Relaxed surfaces of BaCN2 (I4/mcm)

Miller indices refer to the conventional cell with roughly a = 6.0 Å, c = 7.2 Å. A slab's termination, or an adsorbate's site, needn't be the most stable one. Unless it was free, the lattice is the bulk crystal's, which may come from another functional.

A (112) slab (8 Ba, 8 C and 16 N atoms), relaxed in r2SCAN:
32
Lattice="5.5758 0 0 0 8.5292 0 0 0 25.6298" pbc="T T F"
N 3.723 6.397 8.242
Ba 2.168 4.313 8.75
Ba 2.168 8.481 8.75
N 4.825 0.899 8.832
C 4.824 2.132 8.826
N 4.825 3.366 8.832
C 4.816 6.397 8.79
N 0.332 6.397 9.38
N 1.708 2.132 10.604
C 2.621 2.132 11.432
Ba 5.367 4.268 11.43
N 2.566 5.165 11.428
C 2.565 6.397 11.427
N 2.566 7.629 11.428
Ba 5.367 8.526 11.43
N 3.534 2.132 12.26
N 4.885 6.397 13.37
Ba 3.052 0.003 14.2
N 0.278 0.9 14.202
C 0.278 2.132 14.202
N 0.278 3.364 14.202
Ba 3.052 4.262 14.2
C 0.222 6.397 14.198
N 1.135 6.397 15.026
N 2.511 2.132 16.25
C 3.603 2.132 16.84
N 3.594 5.163 16.798
C 3.595 6.397 16.804
N 3.594 7.63 16.798
Ba 0.676 0.048 16.88
Ba 0.676 4.217 16.88
N 4.696 2.132 17.388

A (100) slab (8 Ba, 8 C and 16 N atoms), relaxed in r2SCAN:
32
Lattice="6.0311 0 0 0 7.184 0 0 0 26.5894" pbc="T T F"
N 1.905 0 8.065
N 4.126 3.592 8.065
C 2.906 0 8.757
C 3.125 3.592 8.757
Ba 0 1.796 8.875
Ba 0 5.388 8.875
N 3.913 0 9.503
N 2.118 3.592 9.503
N 0.836 0 10.975
N 5.195 3.592 10.975
Ba 3.016 1.796 11.736
Ba 3.016 5.388 11.736
C 5.987 0 11.838
C 0.044 3.592 11.838
N 5.101 0 12.693
N 0.93 3.592 12.693
N 2.086 0 13.897
N 3.945 3.592 13.897
C 2.972 0 14.751
C 3.059 3.592 14.751
Ba 0 1.796 14.853
Ba 0 5.388 14.853
N 3.851 0 15.614
N 2.18 3.592 15.614
N 0.897 0 17.086
N 5.134 3.592 17.086
Ba 3.016 1.796 17.714
Ba 3.016 5.388 17.714
C 5.921 0 17.833
C 0.11 3.592 17.833
N 4.92 0 18.524
N 1.111 3.592 18.524

A (312) slab (14 Ba, 14 C and 28 N atoms), relaxed in r2SCAN:
56
Lattice="5.5758 0 0 -1.8954 13.9109 0 0 0 27.8539" pbc="T T F"
N 1.043 1.982 8.204
N -0.155 10.948 8.449
C 1.353 2.926 8.9
C 0.591 10.104 8.929
Ba 0.229 13.612 8.893
Ba 1.333 6.621 9.065
N 1.341 9.272 9.467
N 4.062 6.668 9.617
N 1.619 3.896 9.658
N 3.789 1.217 10.322
Ba 4.434 4.008 10.481
C 3.999 7.477 10.544
Ba 3.541 10.918 10.489
C 4.786 0.559 10.604
N -1.687 13.806 10.901
N 0.732 11.699 11.315
N 3.92 8.279 11.481
N 0.775 6.142 11.75
C 1.692 5.471 12.226
Ba 2.054 2.008 12.286
Ba 1.154 8.986 12.286
C 0.686 12.462 12.274
N 2.608 4.799 12.706
N 4.881 2.536 12.946
N 0.643 13.226 13.247
N 3.025 10.877 13.416
C 4.893 3.281 13.927
Ba 4.455 6.763 13.933
C 3.945 10.237 13.927
Ba 3.435 13.711 13.921
N -0.711 9.596 14.438
N 1.671 7.248 14.607
N 4.904 4.027 14.908
N 1.601 1.763 15.148
C 2.518 1.092 15.628
Ba 2.155 4.555 15.568
C 1.628 8.012 15.58
Ba 1.16 11.488 15.568
N 3.434 0.421 16.104
N -1.606 12.195 16.373
N 1.582 8.775 16.539
N 4.001 6.668 16.953
C -0.576 6.003 17.25
C -1.685 12.996 17.31
Ba -0.225 2.555 17.373
Ba -1.226 9.556 17.365
N 0.42 5.346 17.531
N 2.591 2.667 18.196
N -1.748 13.806 18.237
N 0.973 11.202 18.387
Ba 0.981 13.852 18.789
C 1.723 10.37 18.925
C 2.857 3.637 18.954
Ba 2.085 6.862 18.961
N 2.469 9.526 19.405
N 3.166 4.581 19.65
